Relaxed point defects in SiB3 (Imma)

Each is one defect in a periodic cell, named by the atoms that it adds and removes. Nearby atoms may have rearranged, and its site needn't be the most stable one. Unless it was free, the lattice is the bulk crystal's, which may come from another functional.

Mn in place of one Si atom (B96MnSi31, charge +3, atomic moments summing to 2.5 μB), relaxed in r2SCAN:
128
Lattice="8.3634 0 6.2053 -8.3634 0 6.2053 0 -12.5546 0" pbc="T T T"
B 0.001 -11.619 1.693
B 0.007 -7.216 1.699
B 0.016 -5.417 1.671
B 0.009 -0.866 1.669
B -1.462 -12.539 2.119
B 1.472 -12.52 2.124
B -1.458 -6.296 2.12
B 1.477 -6.315 2.128
Si -1.919 -3.141 2.694
Si 1.944 -3.14 2.709
B -0.94 -11.14 3.093
B 0.897 -11.15 3.094
Si -4.149 -10.616 3.091
Si -4.165 -8.222 3.089
B -0.935 -7.696 3.095
B 0.907 -7.689 3.105
B -0.909 -4.873 3.076
B 0.943 -4.875 3.079
Si -4.176 -4.325 3.109
Si -4.186 -1.949 3.111
Si 4.169 -1.94 3.11
B -0.91 -1.404 3.076
B 0.941 -1.404 3.075
Si -1.931 -9.416 3.486
Mn 1.842 -9.439 4.018
B -1.464 -6.265 4.057
B 1.474 -6.275 4.059
B -1.466 -0.014 4.057
B 1.473 -0.003 4.053
B 0.006 -11.659 4.499
B 0.007 -7.17 4.504
B 0.012 -5.356 4.482
B 0.01 -0.923 4.482
B -4.18 -11.678 4.779
B 4.172 -11.661 4.782
B -4.18 -7.153 4.777
B 4.171 -7.169 4.782
B -4.18 -5.35 4.81
B 4.176 -5.365 4.807
B -4.182 -0.929 4.81
B 4.173 -0.914 4.806
B -5.648 -6.255 5.232
B -2.713 -6.263 5.237
B 2.713 -6.268 5.247
B 5.647 -6.267 5.226
B -5.648 -0.02 5.231
B -2.714 -0.018 5.237
B 2.713 -0.005 5.245
B 5.646 -0.014 5.226
Si -2.261 -9.417 5.79
Si 6.094 -9.417 5.788
Si -6.133 -9.418 6.118
B -5.106 -11.147 6.171
B -3.245 -11.14 6.187
B 3.255 -11.141 6.196
B 5.116 -11.142 6.189
Si -0.031 -10.609 6.209
Si 8.319 -10.612 6.192
Si -0.046 -8.223 6.21
Si 8.307 -8.221 6.193
B -5.107 -7.686 6.172
B -3.245 -7.694 6.185
B 3.255 -7.689 6.196
B 5.115 -7.69 6.187
B -5.109 -4.865 6.213
B -3.253 -4.867 6.212
B 3.258 -4.861 6.209
B 5.114 -4.864 6.2
Si 0.01 -4.324 6.178
Si -0.004 -1.949 6.178
B -5.112 -1.412 6.211
B -3.256 -1.411 6.216
B 3.253 -1.413 6.209
B 5.11 -1.412 6.203
Si -6.113 -3.139 6.584
Si -2.253 -3.139 6.593
Si 2.252 -3.138 6.589
Si 6.121 -3.139 6.578
Si 2.263 -9.414 6.664
B -5.648 -12.536 7.153
B -2.718 -12.535 7.159
B 2.721 -12.546 7.166
B 5.651 -12.544 7.151
B -5.646 -6.296 7.154
B -2.716 -6.3 7.159
B 2.723 -6.283 7.166
B 5.655 -6.29 7.151
B -4.184 -11.615 7.591
B 4.196 -11.642 7.595
B -4.181 -7.217 7.59
B 4.198 -7.186 7.595
B -4.182 -5.416 7.614
B 4.194 -5.398 7.613
B -4.187 -0.864 7.616
B 4.188 -0.88 7.613
B -0.003 -11.651 7.903
B -0.002 -7.18 7.905
B -0.003 -5.394 7.88
B -0.004 -0.885 7.878
B 1.465 -12.55 8.331
B -1.466 -12.544 8.337
B -1.466 -6.288 8.338
B 1.467 -6.28 8.332
Si -1.94 -3.139 8.917
Si 1.94 -3.138 8.906
Si 1.94 -9.414 8.995
B 0.932 -11.152 9.308
B -0.927 -11.144 9.303
Si -4.168 -10.587 9.286
Si -4.19 -8.247 9.289
B -0.925 -7.689 9.302
B 0.934 -7.679 9.309
B -0.928 -4.861 9.287
B 0.929 -4.857 9.284
Si -4.173 -4.33 9.313
B -0.927 -1.417 9.288
B 0.93 -1.418 9.282
Si -1.912 -9.415 9.686
B -1.463 -6.259 10.261
B 1.471 -6.261 10.254
B -1.463 -0.016 10.26
B 1.47 -0.017 10.254
B 0.011 -11.679 10.706
B 0.011 -7.151 10.707
B 0.005 -5.351 10.684
B 0.004 -0.928 10.684
Si 0.021 -4.329 12.385
Si 0.004 -1.947 12.384

Mn in place of one Si atom (B96MnSi31, charge +1, atomic moments summing to 2.4 μB), relaxed in r2SCAN:
128
Lattice="8.3634 0 6.2053 -8.3634 0 6.2053 0 -12.5546 0" pbc="T T T"
Si 0 -8.175 0.009
B -0.001 -7.197 1.715
B 0 -5.398 1.687
B -0.003 -0.893 1.681
B -0.005 -11.685 1.766
B -1.473 -12.545 2.143
B 1.467 -12.545 2.139
B -1.466 -6.29 2.141
B 1.464 -6.291 2.142
Si -1.942 -3.141 2.706
Si 1.939 -3.141 2.707
B -0.938 -11.137 3.117
B 0.934 -11.135 3.113
B -0.93 -7.687 3.117
B 0.927 -7.685 3.119
B -0.93 -4.86 3.09
B 0.927 -4.858 3.091
Si -4.181 -4.331 3.119
Si 4.186 -4.332 3.12
Si -4.194 -1.947 3.117
Si 4.179 -1.947 3.117
B -0.935 -1.423 3.092
B 0.931 -1.422 3.089
Si -1.935 -9.409 3.502
Si 1.933 -9.41 3.5
B -1.465 -6.254 4.067
B 1.461 -6.254 4.069
B -1.47 -0.021 4.07
B 1.468 -0.021 4.067
B 0 -11.68 4.52
B -0.003 -7.145 4.524
B -0.003 -5.341 4.494
B 0 -0.925 4.485
B -4.195 -11.681 4.785
B 4.195 -11.682 4.786
B -4.188 -7.146 4.788
B 4.183 -7.147 4.788
B -4.186 -5.339 4.816
B 4.181 -5.34 4.816
B -4.188 -0.934 4.812
B 4.186 -0.936 4.813
B -2.72 -6.255 5.238
B 2.717 -6.255 5.24
B 5.644 -6.251 5.243
B -5.648 -6.249 5.245
B -5.651 -0.024 5.243
B -2.729 -0.018 5.239
B 2.726 -0.017 5.237
B 5.648 -0.026 5.245
Si -6.092 -9.393 5.821
Si -2.248 -9.416 5.809
Si 2.247 -9.415 5.81
Si 6.093 -9.398 5.821
B -5.119 -11.139 6.191
B -3.259 -11.138 6.188
B 3.256 -11.14 6.187
B 5.118 -11.139 6.194
Mn -8.348 -10.637 6.205
Si 0.004 -10.602 6.218
Si -0.006 -8.216 6.223
B -5.105 -7.674 6.199
B -3.25 -7.686 6.191
B 3.247 -7.688 6.193
B 5.102 -7.677 6.198
B -5.109 -4.86 6.224
B -3.257 -4.863 6.218
B 3.254 -4.864 6.218
B 5.108 -4.859 6.222
Si 0.002 -4.333 6.189
Si 0.002 -1.944 6.18
B -5.114 -1.416 6.221
B -3.263 -1.414 6.217
B 3.258 -1.416 6.216
B 5.11 -1.415 6.223
Si -6.117 -3.138 6.606
Si -2.248 -3.137 6.591
Si 2.247 -3.138 6.591
Si 6.113 -3.14 6.606
B -5.648 -12.536 7.167
B -2.726 -12.535 7.163
B 2.721 -12.534 7.163
B 5.642 -12.538 7.169
B -5.643 -6.289 7.176
B -2.716 -6.293 7.171
B 2.715 -6.293 7.171
B 5.642 -6.291 7.174
B -4.186 -11.619 7.595
B 4.182 -11.62 7.596
B -4.175 -7.205 7.599
B 4.174 -7.205 7.599
B -4.178 -5.402 7.627
B 4.178 -5.402 7.626
B -4.185 -0.871 7.624
B 4.178 -0.871 7.624
B -0.002 -11.624 7.91
B 0 -7.211 7.922
B 0 -5.406 7.887
B -0.002 -0.871 7.879
B -1.469 -12.542 8.331
B 1.464 -12.543 8.33
B -1.463 -6.296 8.343
B 1.462 -6.296 8.344
Si -1.944 -3.147 8.897
Si 1.941 -3.147 8.894
B -0.931 -11.151 9.32
B 0.928 -11.151 9.318
Si -4.169 -10.607 9.294
Si 4.179 -10.606 9.294
Si -4.185 -8.218 9.295
Si 4.173 -8.217 9.294
B -0.925 -7.684 9.33
B 0.924 -7.683 9.331
B -0.929 -4.859 9.287
B 0.927 -4.859 9.288
B -0.935 -1.433 9.273
B 0.931 -1.433 9.272
Si -1.909 -9.417 9.718
Si 1.909 -9.418 9.713
B -1.466 -6.247 10.273
B 1.462 -6.247 10.273
B -1.47 -0.045 10.261
B 1.467 -0.046 10.26
B -0.002 -11.775 10.658
B -0.002 -7.122 10.729
B -0.002 -5.328 10.692
B -0.001 -0.977 10.68
Si 0.004 -4.338 12.395
Si -0.007 -1.965 12.39

Mn in place of one Si atom (B96MnSi31, charge -1, atomic moments summing to 3.6 μB), loosely relaxed in r2SCAN:
128
Lattice="8.3634 0 6.2053 -8.3634 0 6.2053 0 -12.5546 0" pbc="T T T"
Mn 0.003 -10.587 0.004
Si -0.004 -8.187 0.017
B -0.002 -11.734 1.695
B 0 -7.183 1.704
B 0.001 -5.398 1.685
B -0.003 -0.926 1.703
B -1.468 -6.29 2.134
B 1.467 -6.291 2.137
B -1.47 -0.019 2.147
B 1.466 -0.02 2.144
Si -1.946 -3.146 2.71
Si 1.942 -3.147 2.707
B -0.922 -11.157 3.085
B 0.92 -11.156 3.083
B -0.927 -7.684 3.109
B 0.923 -7.683 3.112
B -0.931 -4.86 3.084
B 0.929 -4.859 3.086
Si -4.181 -4.327 3.112
Si 4.188 -4.327 3.112
Si -4.197 -1.939 3.118
Si 4.183 -1.939 3.118
B -0.936 -1.439 3.11
B 0.933 -1.438 3.108
Si -1.928 -9.422 3.473
Si 1.925 -9.423 3.478
B 1.457 -6.25 4.062
B -1.461 -6.249 4.059
B -1.468 -0.025 4.065
B 1.466 -0.027 4.064
B 0 -11.684 4.509
B -0.003 -7.143 4.518
B -0.002 -5.336 4.488
B -0.001 -0.934 4.496
B -4.198 -11.677 4.791
B 4.198 -11.677 4.792
B -4.166 -7.129 4.771
B 4.159 -7.129 4.771
B -4.175 -5.331 4.81
B 4.17 -5.331 4.81
B -4.184 -0.93 4.817
B 4.183 -0.929 4.818
B 5.63 -6.251 5.233
B -5.634 -6.249 5.235
B -2.709 -6.24 5.231
B 2.705 -6.239 5.234
B -5.651 -0.025 5.248
B -2.726 -0.013 5.24
B 2.724 -0.012 5.238
B 5.649 -0.027 5.25
Si -2.249 -9.416 5.787
Si 2.247 -9.415 5.781
Si -6.137 -9.344 5.892
Si 6.138 -9.347 5.891
B -5.136 -11.122 6.197
B -3.267 -11.133 6.188
B 3.265 -11.134 6.186
B 5.133 -11.121 6.199
Si 0.004 -10.607 6.221
Si -0.006 -8.222 6.221
B -5.075 -7.689 6.17
B -3.237 -7.674 6.171
B 3.234 -7.676 6.173
B 5.071 -7.689 6.167
B -5.102 -4.86 6.22
B -3.245 -4.854 6.213
B 3.243 -4.855 6.215
B 5.101 -4.859 6.217
Si 0.004 -4.332 6.186
Si -0.006 -1.937 6.19
B -5.106 -1.416 6.223
B -3.25 -1.406 6.219
B 3.246 -1.407 6.218
B 5.102 -1.414 6.225
Si -6.107 -3.139 6.613
Si -2.246 -3.132 6.589
Si 2.245 -3.132 6.588
Si 6.105 -3.141 6.608
B -5.647 -12.541 7.17
B -2.721 -12.528 7.166
B 2.717 -12.526 7.164
B 5.643 -12.543 7.173
B -5.631 -6.295 7.165
B -2.707 -6.289 7.16
B 2.706 -6.289 7.162
B 5.631 -6.298 7.162
B -4.189 -11.616 7.595
B 4.185 -11.616 7.596
B -4.163 -7.208 7.582
B 4.163 -7.208 7.582
B -4.169 -5.403 7.618
B 4.17 -5.403 7.618
B -4.178 -0.868 7.623
B 4.172 -0.868 7.623
B -0.002 -11.617 7.934
B 0 -7.219 7.926
B 0.001 -5.41 7.885
B -0.003 -0.868 7.885
B -1.466 -12.539 8.344
B 1.462 -12.54 8.342
B -1.46 -6.298 8.342
B 1.459 -6.3 8.344
Si -1.939 -3.149 8.886
Si 1.937 -3.15 8.886
Si -4.157 -10.6 9.297
Si 4.166 -10.6 9.297
Si -4.18 -8.219 9.284
Si 4.168 -8.219 9.284
B -0.927 -7.689 9.34
B 0.923 -7.688 9.341
B -0.93 -4.861 9.281
B 0.929 -4.86 9.283
B -0.936 -1.439 9.27
B 0.932 -1.439 9.268
B -0.921 -11.164 9.365
B 0.92 -11.164 9.362
Si -1.915 -9.419 9.773
Si 1.912 -9.421 9.77
B -1.468 -6.245 10.268
B 1.464 -6.246 10.27
B -1.465 -0.063 10.271
B 1.464 -0.065 10.27
B 0 -11.804 10.747
B -0.003 -7.114 10.744
B -0.002 -5.328 10.687
B -0.001 -0.997 10.675
Si 0.005 -4.339 12.393
Si -0.007 -1.967 12.394

Mn in place of one Si atom (B96MnSi31, charge -2, atomic moments summing to 2.7 μB), loosely relaxed in r2SCAN:
128
Lattice="8.3634 0 6.2053 -8.3634 0 6.2053 0 -12.5546 0" pbc="T T T"
Si -0.001 -8.163 0.033
B -0.001 -11.682 1.639
B 0 -7.16 1.707
B 0.001 -5.382 1.695
B -0.003 -0.895 1.679
B -1.468 -12.551 2.12
B 1.465 -12.552 2.118
B -1.468 -6.279 2.142
B 1.466 -6.28 2.145
Si -1.945 -3.136 2.707
Si 1.942 -3.137 2.707
B -0.917 -11.149 3.068
B 0.917 -11.148 3.066
B -0.924 -7.675 3.111
B 0.919 -7.674 3.114
B -0.933 -4.849 3.094
B 0.931 -4.848 3.096
Si -4.184 -4.334 3.115
Si 4.19 -4.333 3.115
Si 4.183 -1.944 3.112
B -0.934 -1.423 3.084
B 0.931 -1.422 3.082
Si -1.926 -9.415 3.46
Si 1.924 -9.417 3.462
B -1.461 -0.023 4.047
B 1.461 -0.025 4.045
B -1.462 -6.245 4.065
B 1.457 -6.246 4.068
B 0.001 -11.683 4.493
B -0.003 -7.137 4.524
B -0.003 -5.33 4.495
B -0.001 -0.934 4.477
B -4.171 -11.692 4.78
B 4.172 -11.691 4.78
B -4.171 -7.141 4.778
B 4.164 -7.139 4.777
B -4.177 -5.34 4.816
B 4.172 -5.34 4.815
B -4.173 -0.938 4.811
B 4.173 -0.938 4.812
B -5.636 -6.259 5.244
B 5.632 -6.26 5.241
B -2.712 -6.247 5.238
B 2.707 -6.246 5.239
B -5.635 -0.021 5.245
B -2.707 -0.03 5.229
B 2.706 -0.029 5.228
B 5.635 -0.022 5.247
Si -2.245 -9.42 5.774
Si 2.242 -9.418 5.772
Si -6.136 -9.415 5.937
Si 6.134 -9.414 5.931
B -3.237 -11.154 6.177
B 3.237 -11.154 6.175
B -5.082 -11.12 6.182
B 5.079 -11.119 6.185
Si 0.004 -10.615 6.215
Si -0.007 -8.229 6.225
B -5.09 -7.716 6.175
B -3.241 -7.684 6.174
B 3.238 -7.685 6.176
B 5.085 -7.714 6.171
B -5.102 -4.867 6.225
B -3.245 -4.863 6.22
B 3.243 -4.864 6.221
B 5.1 -4.866 6.222
Si 0.003 -4.331 6.194
Si -0.007 -1.932 6.183
B -5.1 -1.416 6.217
B -3.236 -1.417 6.213
B 3.234 -1.418 6.212
B 5.097 -1.415 6.219
Si -6.107 -3.141 6.601
Si -2.242 -3.142 6.594
Si 2.241 -3.142 6.592
Si 6.104 -3.141 6.601
B -5.631 -12.535 7.158
B -2.704 -12.541 7.16
B 2.701 -12.54 7.158
B 5.628 -12.535 7.16
B -5.633 -6.303 7.169
B -2.708 -6.3 7.164
B 2.708 -6.299 7.167
B 5.632 -6.304 7.166
B -4.166 -11.624 7.585
B 4.162 -11.624 7.586
B -4.168 -7.218 7.586
B 4.168 -7.218 7.586
B -4.17 -5.411 7.622
B 4.171 -5.411 7.622
B -4.168 -0.874 7.615
B 4.163 -0.874 7.615
B -0.002 -11.617 7.935
B 0 -7.228 7.938
B 0.001 -5.416 7.89
B -0.003 -0.87 7.887
B -1.461 -12.54 8.348
B 1.457 -12.541 8.346
B -1.46 -6.305 8.349
B 1.459 -6.307 8.352
Si -1.935 -3.144 8.887
Si 1.934 -3.145 8.891
Si -4.15 -10.607 9.289
Si 4.158 -10.606 9.289
Si -4.175 -8.232 9.289
Si 4.162 -8.232 9.29
B -0.931 -4.861 9.282
B 0.93 -4.86 9.284
Si 4.167 -1.944 9.317
B -0.935 -1.43 9.279
B 0.931 -1.429 9.278
B -0.918 -11.162 9.366
B 0.918 -11.161 9.363
B -0.926 -7.691 9.358
B 0.923 -7.691 9.36
Si -1.91 -9.425 9.813
Si 1.908 -9.427 9.811
B -1.467 -6.241 10.275
B 1.462 -6.244 10.278
B -1.463 -0.047 10.28
B 1.462 -0.048 10.279
B -0.002 -5.32 10.69
B 0 -0.972 10.682
B 0.001 -11.758 10.782
B -0.004 -7.101 10.76
Mn -0.005 -10.427 12.399
Si 0.004 -4.327 12.396
Si -0.007 -1.952 12.389

Mn in place of one Si atom (B96MnSi31, atomic moments summing to 2.9 μB), loosely relaxed in r2SCAN:
128
Lattice="8.3634 0 6.2053 -8.3634 0 6.2053 0 -12.5546 0" pbc="T T T"
Mn 0.01 -10.672 0.007
Si -0.004 -8.228 0.017
B 0 -7.205 1.708
B 0 -5.404 1.679
B -0.003 -0.891 1.688
B -0.004 -11.686 1.773
B 1.467 -12.544 2.147
B -1.466 -6.293 2.131
B 1.465 -6.295 2.133
B -1.472 -12.543 2.15
Si -1.943 -3.139 2.703
Si 1.94 -3.139 2.702
B -0.935 -11.137 3.122
B 0.932 -11.135 3.119
B -0.929 -7.681 3.116
B 0.926 -7.68 3.118
B -0.93 -4.859 3.078
B 0.928 -4.858 3.08
Si -4.181 -4.325 3.114
Si 4.187 -4.326 3.115
Si -4.194 -1.939 3.119
Si 4.18 -1.939 3.119
B -0.937 -1.422 3.097
B 0.933 -1.42 3.095
Si -1.936 -9.407 3.495
Si 1.933 -9.407 3.498
B -1.463 -6.245 4.061
B 1.458 -6.245 4.064
B -1.471 -0.018 4.076
B 1.469 -0.019 4.073
B 0 -11.679 4.526
B -0.003 -7.136 4.521
B -0.003 -5.332 4.486
B 0 -0.925 4.491
B -4.197 -11.671 4.789
B 4.198 -11.671 4.789
B -4.17 -7.13 4.777
B 4.165 -7.131 4.776
B -4.18 -5.331 4.812
B 4.175 -5.331 4.811
B -4.189 -0.924 4.816
B 4.188 -0.925 4.817
B 5.635 -6.251 5.236
B -5.639 -6.25 5.239
B -2.713 -6.24 5.234
B 2.709 -6.24 5.236
B -5.653 -0.015 5.246
B -2.731 -0.009 5.245
B 2.729 -0.008 5.243
B 5.651 -0.016 5.249
Si -2.248 -9.409 5.804
Si 2.247 -9.408 5.8
Si -6.128 -9.361 5.857
Si 6.129 -9.365 5.857
B -5.134 -11.121 6.193
B -3.268 -11.126 6.19
B 3.265 -11.127 6.188
B 5.131 -11.12 6.196
Si 0.004 -10.59 6.219
Si -0.006 -8.21 6.221
B -5.081 -7.686 6.177
B -3.241 -7.672 6.178
B 3.239 -7.675 6.18
B 5.079 -7.686 6.174
B -5.107 -4.858 6.22
B -3.249 -4.852 6.215
B 3.247 -4.853 6.216
B 5.106 -4.857 6.217
Si 0.002 -4.328 6.187
Si -0.002 -1.939 6.187
B -5.114 -1.408 6.223
B -3.261 -1.403 6.223
B 3.258 -1.404 6.221
B 5.11 -1.407 6.226
Si -6.115 -3.134 6.605
Si -2.248 -3.127 6.593
Si 2.246 -3.127 6.591
Si 6.113 -3.135 6.602
B -5.649 -12.528 7.169
B -2.729 -12.522 7.165
B 2.724 -12.521 7.163
B 5.644 -12.53 7.172
B -5.635 -6.294 7.165
B -2.71 -6.285 7.163
B 2.71 -6.285 7.165
B 5.635 -6.295 7.162
B -4.193 -11.607 7.597
B 4.188 -11.608 7.597
B -4.168 -7.202 7.586
B 4.168 -7.203 7.586
B -4.174 -5.398 7.62
B 4.175 -5.398 7.619
B -4.186 -0.861 7.627
B 4.18 -0.861 7.627
B -0.002 -11.611 7.914
B 0 -7.21 7.923
B 0 -5.404 7.887
B -0.002 -0.86 7.88
B -1.469 -12.53 8.333
B 1.465 -12.531 8.331
B -1.462 -6.292 8.343
B 1.461 -6.294 8.344
Si -1.942 -3.142 8.897
Si 1.94 -3.143 8.897
B -0.932 -11.14 9.327
B 0.93 -11.14 9.324
Si -4.166 -10.594 9.297
Si 4.173 -10.594 9.297
Si -4.181 -8.209 9.286
Si 4.17 -8.209 9.286
B -0.928 -7.684 9.332
B 0.925 -7.683 9.334
B -0.93 -4.859 9.287
B 0.928 -4.858 9.289
B -0.936 -1.425 9.274
B 0.932 -1.424 9.272
Si -1.922 -9.41 9.746
Si 1.919 -9.411 9.746
B -1.466 -6.248 10.272
B 1.462 -6.25 10.274
B -1.468 -0.038 10.262
B 1.467 -0.039 10.26
B -0.001 -11.767 10.662
B -0.003 -7.132 10.738
B -0.002 -5.332 10.692
B -0.001 -0.969 10.68
Si 0.004 -4.337 12.392
Si -0.007 -1.961 12.392

Mn in place of one Si atom (B96MnSi31, charge +2, atomic moments summing to 3.2 μB), loosely relaxed in r2SCAN:
128
Lattice="8.3634 0 6.2053 -8.3634 0 6.2053 0 -12.5546 0" pbc="T T T"
B 0.003 -11.599 1.724
B 0.004 -7.228 1.719
B 0.013 -5.41 1.678
B 0.012 -0.866 1.68
B -1.463 -12.531 2.14
B 1.474 -12.524 2.145
B -1.461 -6.301 2.137
B 1.475 -6.305 2.141
Mn 1.82 -9.431 2.22
Si -1.918 -3.139 2.695
Si 1.947 -3.139 2.709
B 0.896 -11.155 3.143
B -0.939 -11.142 3.132
Si -4.158 -10.615 3.095
Si -4.169 -8.217 3.094
Si 4.183 -8.238 3.102
B -0.936 -7.692 3.125
B 0.901 -7.68 3.133
B -0.907 -4.872 3.086
B 0.943 -4.87 3.089
Si -4.177 -4.332 3.123
Si 4.192 -4.332 3.124
Si -4.18 -1.95 3.125
Si 4.182 -1.944 3.125
B -0.907 -1.405 3.088
B 0.942 -1.406 3.089
Si -1.933 -9.415 3.504
B -1.459 -6.256 4.075
B 1.475 -6.276 4.072
B -1.46 -0.023 4.079
B 1.474 -0.003 4.074
B 0.005 -11.675 4.53
B 0.006 -7.16 4.524
B 0.014 -5.352 4.496
B 0.014 -0.928 4.499
B -4.169 -11.687 4.79
B 4.181 -11.666 4.788
B 4.18 -7.166 4.786
B -4.172 -7.143 4.788
B 4.18 -5.35 4.816
B -4.177 -5.34 4.82
B -4.177 -0.937 4.821
B 4.181 -0.927 4.817
B -5.64 -6.254 5.243
B -2.713 -6.254 5.249
B 5.648 -6.263 5.24
B -5.639 -0.02 5.243
B 5.649 -0.015 5.243
B 2.72 -6.26 5.25
B -2.713 -0.025 5.252
B 2.721 -0.017 5.251
Si -6.1 -9.414 5.75
Si -2.266 -9.415 5.806
Si 6.104 -9.417 5.797
B -5.1 -11.143 6.187
B -3.246 -11.145 6.2
B 3.261 -11.15 6.193
B 5.12 -11.141 6.195
Si -0.045 -10.618 6.225
Si 8.339 -10.611 6.207
Si 2.233 -9.416 6.162
Si -0.054 -8.212 6.222
Si 8.327 -8.217 6.205
B -5.102 -7.686 6.188
B -3.249 -7.685 6.198
B 3.261 -7.682 6.191
B 5.119 -7.69 6.191
B -5.105 -4.862 6.226
B -3.251 -4.861 6.228
B 3.26 -4.864 6.223
B 5.113 -4.866 6.218
Si 0.015 -4.331 6.188
Si 0.004 -1.95 6.191
B -5.107 -1.413 6.227
B -3.253 -1.413 6.232
B 3.26 -1.416 6.223
B 5.113 -1.411 6.221
Si -6.111 -3.137 6.608
Si -2.246 -3.138 6.605
Si 2.255 -3.138 6.606
Si 6.12 -3.14 6.604
B -5.641 -12.53 7.169
B -2.714 -12.536 7.18
B 2.723 -12.544 7.174
B 5.651 -12.534 7.166
B -5.64 -6.297 7.168
B -2.714 -6.297 7.177
B 2.724 -6.288 7.174
B 5.652 -6.299 7.163
B -4.179 -11.615 7.606
B 4.19 -11.619 7.602
B -4.179 -7.214 7.604
B 4.192 -7.213 7.6
B -4.18 -5.408 7.632
B 4.19 -5.404 7.628
B -4.183 -0.867 7.635
B 4.188 -0.874 7.629
B 0.009 -11.631 7.924
B 0.011 -7.201 7.922
B 0.009 -5.399 7.888
B 0.006 -0.878 7.89
B -1.457 -12.539 8.347
B 1.47 -12.541 8.346
B -1.457 -6.292 8.344
B 1.472 -6.291 8.346
Si -1.931 -3.138 8.911
Si 1.943 -3.139 8.909
B 0.936 -11.15 9.325
B -0.918 -11.147 9.324
Si -4.166 -10.591 9.31
B -0.918 -7.686 9.32
B 0.937 -7.679 9.326
B -0.922 -4.86 9.292
B 0.935 -4.858 9.295
B -0.921 -1.419 9.295
B 0.935 -1.417 9.295
Si -1.903 -9.415 9.692
Si 1.944 -9.416 9.651
B -1.46 -6.254 10.269
B 1.471 -6.252 10.274
B -1.458 -0.023 10.272
B 1.472 -0.025 10.274
B 0.008 -11.696 10.725
B 0.005 -7.136 10.722
B 0.005 -5.338 10.698
B 0.007 -0.939 10.7
Si 0.015 -4.329 12.393
Si 0.007 -1.947 12.395

Mn in place of one Si atom (B96MnSi31, charge +4, atomic moments summing to 3.2 μB), loosely relaxed in r2SCAN:
128
Lattice="8.3634 0 6.2053 -8.3634 0 6.2053 0 -12.5546 0" pbc="T T T"
B -0.003 -7.189 1.697
B 0.001 -5.42 1.667
B 0.027 -0.889 1.664
B 0.068 -11.712 1.854
B -1.454 -12.52 2.143
B -1.474 -6.297 2.117
B 1.471 -6.304 2.119
B 1.512 -12.545 2.157
Si -1.937 -3.139 2.693
Si 1.947 -3.147 2.699
B -0.912 -11.104 3.127
B 0.979 -11.129 3.142
B -0.934 -7.7 3.09
B 0.934 -7.697 3.096
B -0.935 -4.858 3.071
B 0.931 -4.861 3.072
Si -4.192 -4.313 3.118
Si 4.194 -4.313 3.113
Si -4.183 -1.936 3.126
Si 4.193 -1.936 3.112
B -0.932 -1.417 3.076
B 0.957 -1.429 3.096
Si -1.934 -9.401 3.517
Si 1.95 -9.396 3.502
B -1.473 -6.256 4.05
B 1.465 -6.255 4.051
B -1.459 -0.007 4.068
B 1.489 -0.023 4.078
B 0.021 -11.676 4.533
B -0.004 -7.144 4.505
B 0 -5.371 4.46
B 0.001 -0.906 4.462
B -4.179 -11.678 4.784
B 4.174 -11.669 4.778
B -4.179 -7.146 4.791
B 4.164 -7.115 4.787
B -4.182 -5.352 4.821
B 4.165 -5.329 4.819
B -4.169 -0.927 4.817
B 4.189 -0.928 4.812
B -2.709 -6.252 5.238
B 2.698 -6.238 5.236
B -5.636 -0.017 5.25
B -2.714 -0.004 5.243
B 2.729 -0.017 5.248
B -5.646 -6.262 5.263
B 5.629 -6.24 5.256
B 5.632 -0.001 5.25
Si -2.244 -9.412 5.811
Si 2.234 -9.399 5.821
Si 6.052 -9.294 5.824
Si -6.11 -9.398 5.929
Mn 7.384 -11.312 6.221
B -5.108 -11.127 6.177
B -3.253 -11.127 6.183
B 3.233 -11.125 6.184
B 5.064 -11.087 6.18
Si 0.001 -10.595 6.226
Si -0.017 -8.219 6.215
B -5.077 -7.7 6.214
B -3.232 -7.683 6.192
B 3.223 -7.67 6.192
B 5.05 -7.649 6.201
B -5.105 -4.859 6.22
B -3.249 -4.858 6.21
B 3.237 -4.848 6.214
B 5.095 -4.838 6.221
Si 0.009 -4.313 6.188
Si -0.021 -1.927 6.176
B -5.095 -1.409 6.223
B -3.237 -1.402 6.22
B 3.268 -1.407 6.224
B 5.111 -1.408 6.226
Si -6.096 -3.134 6.596
Si -2.241 -3.133 6.587
Si 2.243 -3.124 6.576
Si 6.12 -3.126 6.596
B -5.628 -12.53 7.155
B -2.712 -12.517 7.158
B 2.724 -12.522 7.17
B 5.627 -12.507 7.158
B -5.635 -6.291 7.163
B -2.701 -6.283 7.16
B 2.693 -6.274 7.163
B 5.624 -6.279 7.17
B -4.173 -11.608 7.587
B 4.164 -11.597 7.599
B -4.156 -7.186 7.59
B 4.15 -7.18 7.6
B -4.169 -5.399 7.625
B 4.156 -5.391 7.624
B -4.166 -0.862 7.625
B 4.186 -0.858 7.636
B 0.01 -11.608 7.922
B -0.009 -7.206 7.931
B -0.002 -5.423 7.899
B -0.005 -0.85 7.887
B -1.465 -12.52 8.342
B 1.474 -12.536 8.344
B -1.469 -6.287 8.356
B 1.459 -6.294 8.359
Si -1.933 -3.143 8.912
Si 1.936 -3.148 8.902
B -0.911 -11.13 9.332
B 0.948 -11.142 9.339
Si -4.176 -10.606 9.284
Si 4.172 -10.6 9.303
Si -4.176 -8.213 9.301
Si 4.163 -8.219 9.299
B -0.936 -7.684 9.335
B 0.914 -7.691 9.341
B -0.931 -4.858 9.304
B 0.929 -4.866 9.306
B -0.938 -1.422 9.282
B 0.937 -1.431 9.267
Si -1.926 -9.415 9.689
Si 1.902 -9.414 9.723
B -1.475 -6.257 10.285
B 1.458 -6.271 10.291
B -1.444 -0.018 10.266
B 1.49 -0.046 10.256
B 0.04 -11.759 10.667
B -0.002 -5.352 10.7
B 0.014 -0.969 10.683
B -0.017 -7.134 10.753
Si 0.019 -8.481 12.393
Si 0.006 -4.335 12.396
Si 0.032 -1.979 12.382
